Relaxed point defects in TeCu2S3 (Cc)

Each is one defect in a periodic cell, named by the atoms that it adds and removes. Nearby atoms may have rearranged, and its site needn't be the most stable one. Unless it was free, the lattice is the bulk crystal's, which may come from another functional.

One S vacancy (Cu16S23Te8, charge +2), relaxed in r2SCAN+rVV10:
47
Lattice="-5.7183 -5.4606 6.6145 -5.7183 5.4606 6.6145 -7.0237 -5.4606 -7.0576" pbc="T T T"
Cu -8.163 -2.885 -3.623
S -9.299 -4.827 -3.395
S -6.207 -3.117 -2.425
Te -9.465 -4.077 -0.476
Cu -10.125 -0.832 -0.486
Cu -12.447 -2.606 -0.449
Cu -5.915 -3.271 -0.228
Cu -3.148 -0.659 -0.098
S -10.54 -6.162 -0.022
S -0.923 -0.651 0.269
S -13.688 -4.323 0.66
S -7.464 -4.461 0.881
S -10.593 -2.477 0.951
S -4.263 -2.366 1.024
Te -13.918 -1.451 2.751
Te -7.534 -1.297 2.863
Cu -10.908 0.698 2.924
Te -10.882 -6.7 3.011
Cu -13.995 -4.723 3.001
Cu -4.451 0.648 3.054
Cu -7.492 2.715 3.145
Cu -7.668 -4.876 3.178
Cu -10.708 -2.846 3.304
Cu -4.299 -2.784 3.302
S -8.674 0.735 3.368
S -5.423 -4.796 3.502
S -11.889 -4.669 3.853
S -15.004 -6.553 4.03
S -11.872 -1.05 4.041
S -15.127 -3.037 4.112
S -8.732 -6.585 4.163
S -8.618 -3.03 4.188
S -5.521 -1.034 4.224
S -5.488 2.404 4.299
Cu -12.038 -0.584 6.289
Te -8.637 1.482 6.331
Te -5.619 -3.992 6.402
Cu -15.033 -2.628 6.42
Cu -8.595 -2.455 6.403
Cu -5.733 -0.629 6.574
S -9.817 -0.567 6.714
Te -12.102 -4.538 6.965
S -16.297 -4.369 7.263
S -9.78 -4.217 7.414
S -13.003 -2.393 7.438
S -6.757 -2.357 7.789
Te -9.955 -1.351 9.688

One S vacancy (Cu16S23Te8, charge -2), loosely relaxed in r2SCAN+rVV10:
47
Lattice="-5.7183 -5.4606 6.6145 -5.7183 5.4606 6.6145 -7.0237 -5.4606 -7.0576" pbc="T T T"
S -9.278 -4.752 -3.504
S -6.277 -3.025 -2.374
Cu -9.685 -0.73 -0.616
Te -9.406 -4.044 -0.504
Cu -12.653 -2.622 -0.327
S -10.537 -6.091 -0.098
Cu -6.316 -2.547 -0.079
Cu -3.322 -0.815 -0.119
S -7.502 -0.55 0.043
S -1.135 -0.719 0.289
S -13.401 -8.18 0.495
S -10.633 -2.338 0.783
S -7.385 -4.392 0.88
S -4.381 -2.47 1.151
Te -13.738 -1.201 2.353
Cu -13.791 -8.23 2.731
Te -10.856 -6.896 2.79
Cu -14.078 -4.769 2.915
Te -7.611 -1.401 2.981
Cu -10.658 -2.741 3.095
Cu -10.943 0.716 3.057
Cu -7.659 -4.829 3.204
Cu -4.496 0.682 3.151
Cu -7.487 2.646 3.249
S -11.836 -4.752 3.278
S -8.696 0.696 3.422
Cu -4.391 -2.854 3.46
S -15.119 -6.599 3.747
S -15.048 -2.958 3.887
S -5.561 -4.692 4.098
S -8.778 -6.586 4.194
S -11.853 -1.083 4.165
S -8.72 -3.087 4.32
S -5.543 -1.046 4.255
S -5.532 2.335 4.448
Cu -15.048 -2.543 6.122
Te -12.031 -3.967 6.17
Te -8.805 1.418 6.393
Cu -11.994 -0.706 6.462
Cu -8.497 -2.75 6.635
Cu -5.767 -0.765 6.57
S -9.726 -0.771 6.862
Te -16.83 -4.207 7.08
S -9.955 -4.362 7.479
S -13.228 -2.381 7.566
S -6.762 0.995 7.647
Te -10.361 -1.236 9.788

One S vacancy (Cu16S23Te8, charge +1, atomic moments summing to 0.8 μB), loosely relaxed in r2SCAN+rVV10:
47
Lattice="-5.7183 -5.4606 6.6145 -5.7183 5.4606 6.6145 -7.0237 -5.4606 -7.0576" pbc="T T T"
Cu -8.122 -2.856 -3.593
S -9.237 -4.833 -3.373
S -6.16 -3.124 -2.427
Te -9.474 -4.051 -0.494
Cu -10.098 -0.788 -0.52
Cu -12.49 -2.56 -0.401
Cu -5.903 -3.262 -0.228
S -10.547 -6.145 -0.069
Cu -3.215 -0.621 -0.07
S -0.978 -0.619 0.281
S -7.487 -4.427 0.881
S -10.599 -2.432 0.932
S -4.263 -2.37 1.056
Te -13.867 -1.457 2.756
Te -7.505 -1.3 2.793
Te -10.768 -6.796 2.903
Cu -14.005 -4.753 2.929
Cu -10.887 0.641 2.929
Cu -7.65 -4.864 3.185
Cu -10.672 -2.894 3.25
Cu -4.416 0.667 3.194
Cu -7.471 2.745 3.244
Cu -4.26 -2.779 3.332
S -8.644 0.727 3.356
S -5.408 -4.791 3.507
S -11.843 -4.786 3.637
S -15.009 -6.553 4.002
S -15.074 -3.063 4.116
S -11.844 -1.109 4.073
S -8.727 -6.541 4.225
S -8.607 -3.012 4.181
S -5.533 -1.054 4.237
S -5.482 2.393 4.37
Cu -12.062 -0.568 6.309
Te -8.694 1.478 6.315
Te -5.654 -3.974 6.407
Cu -15.022 -2.616 6.425
Cu -8.647 -2.524 6.419
Cu -5.748 -0.642 6.591
S -9.834 -0.584 6.726
Te -12.182 -4.45 6.799
S -16.313 -4.357 7.26
S -9.87 -4.233 7.487
S -13.039 -2.346 7.547
S -6.696 1.146 7.684
S -6.792 -2.36 7.807
Te -9.99 -1.386 9.672

One S vacancy (Cu16S23Te8, charge -1, atomic moments summing to 0.8 μB), loosely relaxed in r2SCAN+rVV10:
47
Lattice="-5.7183 -5.4606 6.6145 -5.7183 5.4606 6.6145 -7.0237 -5.4606 -7.0576" pbc="T T T"
S -9.285 -4.74 -3.496
S -6.26 -3.01 -2.373
Cu -9.701 -0.728 -0.609
Te -9.373 -4.034 -0.51
Cu -9.383 -7.97 -0.399
Cu -12.654 -2.652 -0.349
S -10.56 -6.048 -0.087
Cu -6.297 -2.527 -0.08
Cu -3.206 -0.812 -0.036
S -7.497 -0.546 0.022
S -1.017 -0.718 0.378
S -13.39 -8.182 0.5
S -10.619 -2.357 0.763
S -7.355 -4.392 0.873
S -4.356 -2.483 1.159
Te -13.902 -1.288 2.455
Cu -13.783 -8.228 2.732
Te -10.797 -6.873 2.842
Cu -14.125 -4.748 2.921
Te -7.599 -1.392 2.974
Cu -10.921 0.735 3.048
Cu -10.663 -2.777 3.062
Cu -7.653 -4.82 3.191
Cu -4.504 0.668 3.176
Cu -7.498 2.678 3.2
S -11.865 -4.756 3.26
S -8.689 0.712 3.396
Cu -4.42 -2.879 3.461
S -15.115 -6.62 3.751
S -15.102 -3.003 3.999
S -11.898 -1.089 4.011
S -5.583 -4.705 4.143
S -8.751 -6.572 4.221
S -8.731 -3.081 4.286
S -5.549 -1.049 4.271
S -5.542 2.35 4.413
Te -11.979 -3.992 6.167
Cu -12.008 -0.689 6.365
Te -8.824 1.405 6.358
Cu -8.476 -2.755 6.613
Cu -5.795 -0.76 6.583
S -9.758 -0.798 6.737
Te -16.819 -4.192 7.099
S -9.924 -4.362 7.505
S -13.205 -2.367 7.515
S -6.799 0.993 7.644
Te -10.356 -1.208 9.824

One S vacancy (Cu16S23Te8, charge -3, atomic moments summing to 0.7 μB), relaxed in r2SCAN+rVV10:
47
Lattice="-5.7183 -5.4606 6.6145 -5.7183 5.4606 6.6145 -7.0237 -5.4606 -7.0576" pbc="T T T"
S -9.271 -4.772 -3.531
S -6.279 -3.09 -2.35
Cu -9.607 -0.77 -0.554
Te -9.502 -4.057 -0.493
Cu -12.653 -2.592 -0.352
Cu -3.378 -0.775 -0.193
S -10.521 -6.191 -0.096
Cu -6.251 -2.625 -0.079
S -7.426 -0.635 0.065
S -1.183 -0.684 0.222
S -10.643 -2.325 0.822
S -7.446 -4.368 0.878
S -4.356 -2.456 1.17
Te -13.694 -1.149 2.239
Cu -13.771 -8.236 2.731
Te -10.941 -6.974 2.751
Cu -14.06 -4.775 2.942
Te -7.595 -1.411 3.011
Cu -10.907 0.712 3.039
Cu -10.654 -2.735 3.148
Cu -4.489 0.682 3.116
Cu -7.702 -4.806 3.2
S -11.814 -4.77 3.272
Cu -7.481 2.648 3.284
Cu -4.37 -2.859 3.494
S -8.661 0.684 3.485
S -15.082 -6.605 3.802
S -15.014 -2.943 3.857
S -5.565 -4.72 4.016
S -8.818 -6.595 4.14
S -11.854 -1.074 4.167
S -5.511 -1.044 4.265
S -8.729 -3.072 4.358
S -5.507 2.346 4.449
Cu -14.924 -2.615 6.075
Te -12.124 -3.975 6.154
Cu -12.055 -0.654 6.436
Te -8.767 1.459 6.406
Cu -5.751 -0.77 6.592
Cu -8.655 -2.671 6.697
S -9.808 -0.661 6.877
Te -16.66 -4.273 7.061
S -10.013 -4.35 7.448
S -6.593 -2.62 7.558
S -13.179 -2.344 7.621
S -6.74 1.018 7.659
Te -10.279 -1.246 9.794

One Cu vacancy (Cu15S24Te8, charge -1), loosely relaxed in r2SCAN+rVV10:
47
Lattice="-5.7183 -5.4606 6.6145 -5.7183 5.4606 6.6145 -7.0237 -5.4606 -7.0576" pbc="T T T"
Cu -8.108 -2.875 -3.552
S -9.294 -4.849 -3.437
S -6.133 -3.108 -2.406
Te -9.443 -4.085 -0.508
Cu -12.559 -2.643 -0.326
Cu -9.615 -0.614 -0.319
Cu -9.399 -7.97 -0.197
S -10.661 -6.048 -0.114
Cu -6.177 -2.616 -0.142
Cu -3.197 -0.631 -0.126
S -7.368 -0.63 0.028
S -0.971 -0.614 0.276
S -13.792 -7.78 0.841
S -7.399 -4.341 0.832
S -10.582 -2.378 0.86
S -4.218 -2.389 1.032
Te -13.909 -1.46 2.721
Te -10.715 -6.888 2.828
Te -7.52 -1.461 2.92
Cu -14.063 -4.822 2.956
Cu -10.835 0.619 3.01
Cu -7.639 -4.847 3.148
Cu -10.611 -2.837 3.134
Cu -4.496 0.608 3.165
Cu -7.42 2.62 3.243
S -11.809 -4.821 3.323
Cu -4.23 -2.849 3.307
S -8.6 0.633 3.391
S -5.405 -4.82 3.572
S -15.065 -6.59 4.007
S -15.058 -3.073 4.141
S -11.878 -1.119 4.059
S -8.69 -6.592 4.175
S -5.508 -1.152 4.168
S -8.656 -3.103 4.331
S -5.481 2.328 4.446
Te -11.997 -3.997 6.197
Cu -12.106 -0.631 6.371
Te -8.679 1.421 6.364
Te -5.678 -3.896 6.495
Cu -8.642 -2.584 6.598
S -9.874 -0.632 6.761
S -16.347 -4.305 7.315
S -9.948 -4.311 7.5
S -13.138 -2.348 7.585
S -6.768 1.124 7.732
Te -10.05 -1.444 9.713

One Te vacancy (Cu16S24Te7, charge -4), relaxed in r2SCAN+rVV10:
47
Lattice="-5.7183 -5.4606 6.6145 -5.7183 5.4606 6.6145 -7.0237 -5.4606 -7.0576" pbc="T T T"
Cu -8.156 -2.917 -3.378
S -9.34 -4.797 -2.99
S -6.1 -3.01 -2.489
Te -12.574 -9.443 -0.564
Cu -9.439 -8.028 -0.263
Cu -9.536 -0.796 -0.288
Cu -3.24 -0.638 -0.25
Cu -6.195 -2.894 -0.23
Cu -12.547 -2.536 -0.174
S -10.572 -6.027 -0.069
S -7.292 -0.823 0.05
S -1.025 -0.603 0.266
S -7.584 -4.323 0.746
S -10.5 -2.575 0.661
S -13.85 -7.92 0.884
S -4.217 -2.38 1.053
Te -10.613 -6.716 2.349
Te -7.852 -1.623 2.834
Te -13.89 -1.27 2.847
Cu -13.999 -4.813 2.861
Cu -10.468 -2.768 2.885
Cu -7.609 -4.626 3.017
Cu -10.83 0.684 3.106
S -11.752 -4.777 3.226
Cu -7.406 2.686 3.217
Cu -4.245 -2.765 3.335
Cu -4.48 0.572 3.32
S -8.591 0.663 3.354
S -5.369 -4.77 3.637
S -15.015 -6.554 3.975
S -8.628 -6.508 4.085
S -15.021 -3.084 4.091
S -11.835 -1.113 4.116
S -5.617 -1.17 4.252
S -8.745 -3.183 4.458
S -5.498 2.361 4.479
Te -12.079 -4.091 6.271
Te -8.771 1.444 6.289
Cu -12.08 -0.475 6.516
Cu -5.733 -0.824 6.573
Cu -8.736 -2.671 6.726
S -9.845 -0.652 6.779
S -16.278 -4.43 7.338
S -13.11 -2.268 7.534
S -9.997 -4.395 7.604
S -6.741 1.1 7.616
Te -10.073 -1.421 9.764

One Te vacancy (Cu16S24Te7, charge -3, atomic moments summing to 0.8 μB), relaxed in r2SCAN+rVV10:
47
Lattice="-5.7183 -5.4606 6.6145 -5.7183 5.4606 6.6145 -7.0237 -5.4606 -7.0576" pbc="T T T"
Te -8.223 -6.723 -3.734
Cu -8.159 -2.902 -3.389
S -9.332 -4.777 -2.93
S -6.116 -3.016 -2.448
Te -12.614 -9.466 -0.552
Cu -9.458 -8.036 -0.253
Cu -9.578 -0.789 -0.268
Cu -6.218 -2.812 -0.18
Cu -12.455 -2.596 -0.237
Cu -3.218 -0.655 -0.24
S -10.546 -6.037 -0.024
S -7.324 -0.723 0.041
S -0.985 -0.671 0.257
S -10.418 -2.623 0.653
S -7.553 -4.292 0.774
S -13.869 -7.921 0.875
S -4.253 -2.382 1.034
Te -10.661 -6.754 2.395
Cu -14 -4.811 2.867
Cu -10.473 -2.773 2.871
Te -7.77 -1.532 2.871
Cu -7.587 -4.715 3.013
Cu -10.874 0.681 3.107
S -11.758 -4.779 3.239
Cu -7.412 2.677 3.201
Cu -4.235 -2.767 3.321
Cu -4.443 0.581 3.327
S -8.623 0.672 3.376
S -5.383 -4.763 3.603
S -15.036 -6.543 3.984
S -8.651 -6.52 4.069
S -15.041 -3.097 4.1
S -11.844 -1.147 4.083
S -5.585 -1.157 4.271
S -8.723 -3.151 4.403
S -5.497 2.357 4.451
Te -11.985 -4.078 6.243
Te -8.761 1.446 6.295
Cu -12.16 -0.486 6.451
Cu -5.709 -0.828 6.597
Cu -8.754 -2.62 6.674
S -9.904 -0.62 6.768
S -16.32 -4.431 7.351
S -13.122 -2.334 7.516
S -9.941 -4.389 7.604
S -6.727 1.095 7.622
Te -10.06 -1.421 9.75

One interstitial S atom (Cu16S25Te8, charge -2), relaxed in r2SCAN+rVV10:
49
Lattice="-5.7183 -5.4606 6.6145 -5.7183 5.4606 6.6145 -7.0237 -5.4606 -7.0576" pbc="T T T"
Cu -8.248 -2.948 -3.424
S -9.431 -4.873 -3.337
S -6.185 -2.921 -2.58
Te -12.507 -9.354 -0.525
Cu -5.768 -2.24 -0.419
Cu -9.476 -0.674 -0.364
S -10.861 -6.305 -0.343
Te -9.188 -4.283 -0.259
Cu -12.578 -2.635 -0.294
Cu -3.068 -0.42 -0.097
S -7.249 -0.601 0.09
S -0.866 -0.554 0.337
S -6.793 -4.014 0.396
S -10.569 -2.408 0.74
S -13.825 -7.872 0.882
S -4.018 -2.221 1.173
S -8.803 -5.153 1.945
Te -10.7 -6.769 2.456
Te -13.968 -1.428 2.708
Cu -14.13 -4.853 2.813
Te -7.81 -1.597 2.856
Cu -10.68 -2.88 3.03
Cu -10.879 0.753 3.119
Cu -4.625 0.574 3.179
Cu -7.461 2.637 3.213
S -11.917 -4.833 3.256
Cu -4.375 -2.86 3.364
S -8.644 0.606 3.39
S -5.539 -4.815 3.671
S -15.108 -6.593 3.968
Cu -7.753 -5.038 4.032
S -15.108 -3.134 4.05
S -11.89 -1.102 3.976
S -5.727 -1.18 4.141
S -8.883 -6.906 4.393
S -8.819 -3.058 4.535
S -5.561 2.291 4.483
Te -12.038 -3.893 6.188
Cu -15.084 -2.612 6.293
Cu -12.019 -0.643 6.262
Te -8.895 1.497 6.309
Cu -6.08 -0.727 6.386
Cu -8.686 -2.529 6.728
S -9.867 -0.603 6.966
S -16.22 -4.397 7.347
S -10.001 -4.273 7.556
S -13.18 -2.222 7.553
S -6.829 1.084 7.581
Te -10.175 -1.456 9.79

One interstitial S atom (Cu16S25Te8, charge -1, atomic moments summing to 0.8 μB), loosely relaxed in r2SCAN+rVV10:
49
Lattice="-5.7183 -5.4606 6.6145 -5.7183 5.4606 6.6145 -7.0237 -5.4606 -7.0576" pbc="T T T"
Cu -8.24 -2.929 -3.446
S -9.427 -4.863 -3.327
S -6.178 -2.979 -2.604
Te -12.525 -9.367 -0.526
Cu -5.77 -2.277 -0.49
Cu -9.487 -0.656 -0.358
S -10.887 -6.31 -0.281
Te -9.343 -4.262 -0.298
Cu -12.588 -2.609 -0.306
Cu -3.087 -0.425 -0.066
S -7.256 -0.602 0.074
S -6.814 -4.071 0.274
S -0.884 -0.554 0.365
S -10.594 -2.374 0.762
S -13.805 -7.865 0.891
S -4.087 -2.243 1.135
S -8.726 -5.07 1.913
Te -10.617 -6.696 2.507
Te -13.999 -1.435 2.715
Cu -14.124 -4.861 2.845
Te -7.782 -1.606 2.89
Cu -10.668 -2.866 3.036
Cu -10.883 0.706 3.056
Cu -4.624 0.576 3.209
Cu -7.476 2.621 3.188
S -11.898 -4.812 3.253
Cu -4.341 -2.863 3.339
S -8.646 0.593 3.388
S -5.543 -4.8 3.659
S -11.902 -1.121 3.945
S -15.116 -6.596 3.982
Cu -7.749 -5.02 4.049
S -15.095 -3.136 4.079
S -5.708 -1.186 4.16
S -8.867 -6.895 4.413
S -8.825 -3.048 4.546
S -5.58 2.308 4.478
Te -11.996 -3.914 6.198
Cu -11.998 -0.686 6.2
Cu -15.094 -2.596 6.337
Te -8.851 1.454 6.326
Cu -6.097 -0.716 6.4
Cu -8.672 -2.534 6.746
S -9.862 -0.615 6.974
S -16.233 -4.385 7.355
S -13.159 -2.239 7.536
S -9.995 -4.263 7.586
S -6.808 1.098 7.617
Te -10.179 -1.443 9.792

One interstitial Cu atom (Cu17S24Te8, charge +1), loosely relaxed in r2SCAN+rVV10:
49
Lattice="-5.7183 -5.4606 6.6145 -5.7183 5.4606 6.6145 -7.0237 -5.4606 -7.0576" pbc="T T T"
Cu -8.116 -2.871 -3.633
S -9.269 -4.874 -3.421
S -6.134 -3.102 -2.5
Cu -6.131 -5.178 -1.073
Te -9.619 -3.99 -0.661
Te -12.577 -9.506 -0.611
Cu -12.547 -2.647 -0.306
Cu -6.075 -2.462 -0.256
Cu -9.539 -0.665 -0.272
S -10.57 -6.098 -0.07
Cu -3.217 -0.618 0.008
S -7.311 -0.564 0.14
S -0.962 -0.649 0.301
S -7.467 -4.163 0.485
S -10.591 -2.39 0.873
S -4.224 -2.399 1.122
Te -13.989 -1.525 2.678
Te -10.613 -6.836 2.817
Cu -10.833 0.604 2.935
Cu -14.006 -4.85 2.961
Te -7.529 -1.56 2.956
Cu -10.574 -2.969 3.095
S -5.508 -4.898 3.306
Cu -4.496 0.578 3.264
S -11.781 -4.861 3.436
Cu -4.259 -2.909 3.389
Cu -7.474 2.444 3.402
S -8.643 0.485 3.505
S -11.88 -1.213 3.854
S -14.984 -6.608 4.045
Cu -7.591 -4.981 3.988
S -15.05 -3.141 4.155
S -5.521 -1.179 4.292
S -8.75 -6.8 4.397
S -8.721 -3.125 4.411
S -5.474 2.316 4.483
Te -11.995 -3.904 6.284
Cu -15.04 -2.559 6.41
Te -8.741 1.406 6.402
Cu -5.769 -0.672 6.569
Cu -8.782 -2.542 6.66
S -10.051 -0.619 6.711
S -16.269 -4.311 7.317
S -9.97 -4.317 7.583
S -6.734 1.057 7.717
S -13.216 -2.416 7.813
S -6.774 -2.4 7.763
Cu -12.123 -0.481 8.048
Te -9.929 -1.552 9.763

One interstitial Te atom (Cu16S24Te9, charge +4), loosely relaxed in r2SCAN+rVV10:
49
Lattice="-5.7183 -5.4606 6.6145 -5.7183 5.4606 6.6145 -7.0237 -5.4606 -7.0576" pbc="T T T"
S -9.111 -4.859 -3.748
S -6.11 -3.047 -2.544
Te -9.709 -4.08 -1.526
Te -12.577 -9.495 -0.581
Cu -12.652 -6.075 -0.479
Cu -9.493 -0.569 -0.359
Cu -12.641 -2.639 -0.326
Cu -6.02 -2.42 -0.315
S -10.442 -6.07 -0.225
S -7.481 -4.103 0.034
Cu -3.189 -0.629 -0.016
S -7.293 -0.596 0.087
S -0.965 -0.638 0.411
S -13.693 -7.773 0.738
S -10.574 -2.298 0.697
S -4.245 -2.357 1.102
Te -9.301 -4.115 1.741
Te -10.608 -6.9 2.823
Te -13.569 -1.72 2.753
Cu -14.126 -4.856 2.851
Cu -13.83 -8.129 2.98
Te -7.49 -1.4 2.969
Cu -10.803 0.641 2.977
S -11.844 -4.837 3.213
Cu -7.458 2.623 3.227
Cu -4.402 0.677 3.334
S -5.513 -4.729 3.432
Cu -4.203 -2.815 3.352
S -8.58 0.634 3.428
S -15.111 -6.517 3.981
Cu -7.625 -4.815 4.036
Cu -10.755 -3.01 3.962
S -15.024 -3.107 4.096
S -11.781 -1.024 4.177
S -5.451 -1.113 4.301
S -8.711 -6.71 4.353
S -5.549 2.384 4.456
S -8.619 -2.938 4.655
Te -11.929 -3.963 6.347
Te -8.836 1.452 6.333
Cu -15.081 -2.598 6.355
Cu -12.229 -0.594 6.432
Cu -8.725 -2.46 6.881
S -9.979 -0.566 6.863
S -16.267 -4.336 7.332
S -9.906 -4.302 7.627
S -13.161 -2.287 7.62
S -6.797 1.071 7.616
Te -10.165 -1.37 9.69

One interstitial Te atom (Cu16S24Te9, charge +2), relaxed in r2SCAN+rVV10:
49
Lattice="-5.7183 -5.4606 6.6145 -5.7183 5.4606 6.6145 -7.0237 -5.4606 -7.0576" pbc="T T T"
S -9.216 -4.826 -3.569
Cu -8.101 -2.753 -3.592
S -6.081 -3.035 -2.646
Te -9.885 -4.025 -1.059
Te -12.545 -9.382 -0.563
Cu -6.086 -2.472 -0.405
Cu -12.63 -2.622 -0.316
Cu -9.559 -0.631 -0.35
S -10.632 -6.102 -0.194
S -7.489 -4.279 -0.198
S -7.345 -0.635 0.137
Cu -3.286 -0.592 0.143
S -1.014 -0.567 0.186
S -10.608 -2.374 0.743
S -4.349 -2.375 1.12
Te -8.369 -4.505 2.13
Te -10.522 -6.804 2.713
Te -13.851 -1.518 2.653
Cu -14.036 -4.862 2.91
Cu -10.455 -3.006 2.958
Te -7.536 -1.508 2.99
Cu -10.814 0.584 2.987
Cu -7.52 2.572 3.196
S -11.809 -4.878 3.332
Cu -4.497 0.605 3.251
Cu -4.314 -2.926 3.379
S -5.547 -4.841 3.525
S -8.612 0.565 3.506
S -11.77 -1.245 3.895
S -15.071 -6.571 3.996
S -15.05 -3.112 4.044
S -5.518 -1.139 4.294
S -5.58 2.334 4.447
S -8.811 -6.903 4.473
Cu -7.619 -5.025 4.665
S -8.753 -2.993 4.676
Cu -12.186 -0.801 6.104
Te -12.026 -4.005 6.238
Cu -15.115 -2.604 6.304
Te -8.901 1.434 6.352
Cu -5.862 -0.603 6.549
Cu -8.811 -2.433 6.876
S -10.067 -0.557 6.92
S -16.26 -4.334 7.341
S -10.03 -4.26 7.623
S -13.199 -2.308 7.576
S -6.848 1.114 7.656
S -6.767 -2.317 7.824
Te -10.107 -1.447 9.753

One interstitial Te atom (Cu16S24Te9, charge +3, atomic moments summing to 0.8 μB), relaxed in r2SCAN+rVV10:
49
Lattice="-5.7183 -5.4606 6.6145 -5.7183 5.4606 6.6145 -7.0237 -5.4606 -7.0576" pbc="T T T"
S -9.085 -4.876 -3.708
Cu -8.08 -2.714 -3.59
S -6.048 -3 -2.587
Te -9.77 -4.134 -1.429
Te -12.584 -9.461 -0.57
Cu -12.675 -2.636 -0.383
Cu -6.06 -2.418 -0.351
Cu -9.531 -0.597 -0.393
S -10.51 -6.1 -0.261
S -7.478 -4.135 -0.023
Cu -3.203 -0.623 -0.008
S -7.331 -0.6 0.1
S -0.977 -0.621 0.374
S -10.604 -2.366 0.601
S -13.691 -7.771 0.795
S -4.284 -2.349 1.094
Te -9.129 -3.987 1.851
Te -13.593 -1.675 2.723
Te -10.577 -6.792 2.767
Cu -14.117 -4.841 2.843
Te -7.47 -1.429 2.963
Cu -10.786 0.651 2.967
Cu -7.488 2.613 3.213
S -11.864 -4.806 3.272
Cu -4.392 0.664 3.328
Cu -4.206 -2.809 3.356
S -8.576 0.61 3.435
S -5.484 -4.732 3.465
S -15.086 -6.54 3.959
Cu -10.685 -3.023 3.976
Cu -7.599 -4.825 4.083
S -15.006 -3.098 4.076
S -11.756 -1.046 4.134
S -5.441 -1.105 4.319
S -8.714 -6.707 4.356
S -5.556 2.375 4.423
S -8.567 -2.928 4.736
Cu -15.088 -2.618 6.342
Te -8.872 1.458 6.329
Te -11.946 -3.969 6.36
Cu -12.216 -0.63 6.384
Cu -5.724 -0.627 6.583
Cu -8.717 -2.463 6.934
S -9.987 -0.567 6.875
S -16.268 -4.345 7.319
S -9.915 -4.305 7.645
S -13.184 -2.276 7.61
S -6.825 1.093 7.606
Te -10.139 -1.376 9.692

One interstitial Te atom (Cu16S24Te9, charge +1, atomic moments summing to 0.8 μB), relaxed in r2SCAN+rVV10:
49
Lattice="-5.7183 -5.4606 6.6145 -5.7183 5.4606 6.6145 -7.0237 -5.4606 -7.0576" pbc="T T T"
Cu -8.105 -2.844 -3.566
S -9.249 -4.848 -3.54
S -6.067 -3.025 -2.657
Te -10.007 -3.961 -1.016
Te -12.568 -9.329 -0.539
Cu -12.624 -2.608 -0.417
Cu -6.131 -2.482 -0.425
Cu -9.397 -8.007 -0.32
Cu -9.558 -0.614 -0.329
S -10.689 -6.077 -0.184
S -7.565 -4.268 -0.239
S -7.348 -0.633 0.18
Cu -3.287 -0.596 0.179
S -1.02 -0.552 0.21
S -10.639 -2.361 0.763
S -4.384 -2.39 1.094
Te -8.214 -4.675 2.083
Te -13.841 -1.506 2.648
Te -10.508 -6.788 2.693
Cu -14.023 -4.833 2.884
Cu -10.363 -3.074 2.952
Te -7.597 -1.579 2.978
Cu -10.809 0.599 2.985
Cu -4.523 0.571 3.212
Cu -7.537 2.579 3.184
S -11.794 -4.874 3.337
Cu -4.305 -2.882 3.341
S -8.61 0.555 3.489
S -5.346 -4.862 3.811
S -11.751 -1.25 3.872
S -14.985 -6.581 4.017
S -15.04 -3.078 4.036
S -5.554 -1.149 4.253
S -5.582 2.343 4.372
S -8.818 -6.895 4.473
Cu -7.566 -5.064 4.709
S -8.717 -3.03 4.691
Cu -12.201 -0.787 6.049
Te -12.059 -4 6.238
Te -8.909 1.439 6.326
Cu -5.915 -0.661 6.539
Cu -8.841 -2.408 6.881
S -10.105 -0.528 6.927
S -16.255 -4.296 7.33
S -10.048 -4.25 7.609
S -13.202 -2.274 7.569
S -6.854 1.13 7.62
S -6.82 -2.31 7.879
Te -10.01 -1.418 9.773

S in place of one Cu atom (Cu15S25Te8, charge +1), loosely relaxed in r2SCAN+rVV10:
48
Lattice="-5.7183 -5.4606 6.6145 -5.7183 5.4606 6.6145 -7.0237 -5.4606 -7.0576" pbc="T T T"
S -9.29 -4.749 -3.499
Cu -8.072 -2.776 -3.466
S -6.074 -3.064 -2.457
Te -9.173 -3.989 -0.489
Cu -9.606 -0.631 -0.272
Cu -9.365 -7.949 -0.184
S -10.419 -5.92 -0.182
Cu -12.524 -2.789 -0.242
Cu -6.058 -2.556 -0.205
Cu -3.174 -0.642 -0.215
S -7.364 -0.661 0.026
S -0.926 -0.691 0.223
S -13.831 -4.439 0.855
S -7.218 -4.281 0.898
S -10.552 -2.415 0.852
S -4.109 -2.39 0.975
Te -10.674 -6.852 2.749
Te -13.947 -1.409 2.755
Te -7.559 -1.474 2.861
Cu -10.836 0.616 2.99
Cu -14.029 -4.849 3.125
Cu -10.625 -2.805 3.121
Cu -4.508 0.694 3.142
Cu -7.597 -4.744 3.21
Cu -4.16 -2.858 3.231
S -11.77 -4.809 3.323
S -8.607 0.643 3.348
Cu -7.408 2.614 3.25
S -5.378 -4.771 3.608
S -5.449 -1.183 3.979
S -11.892 -1.093 4.047
S -15.117 -6.582 4.088
S -8.66 -6.56 4.115
S -15.044 -3.065 4.162
S -8.69 -3.045 4.346
S -5.528 2.261 4.516
Te -12.048 -4.009 6.171
Te -8.824 1.355 6.239
Te -5.493 -4.156 6.273
Cu -12.18 -0.636 6.327
Cu -8.931 -2.644 6.573
S -9.966 -0.619 6.856
S -6.297 -0.802 7.018
S -16.321 -4.289 7.315
S -10.018 -4.408 7.456
S -13.114 -2.357 7.599
S -7.15 -2.409 7.993
Te -10.103 -1.531 9.803
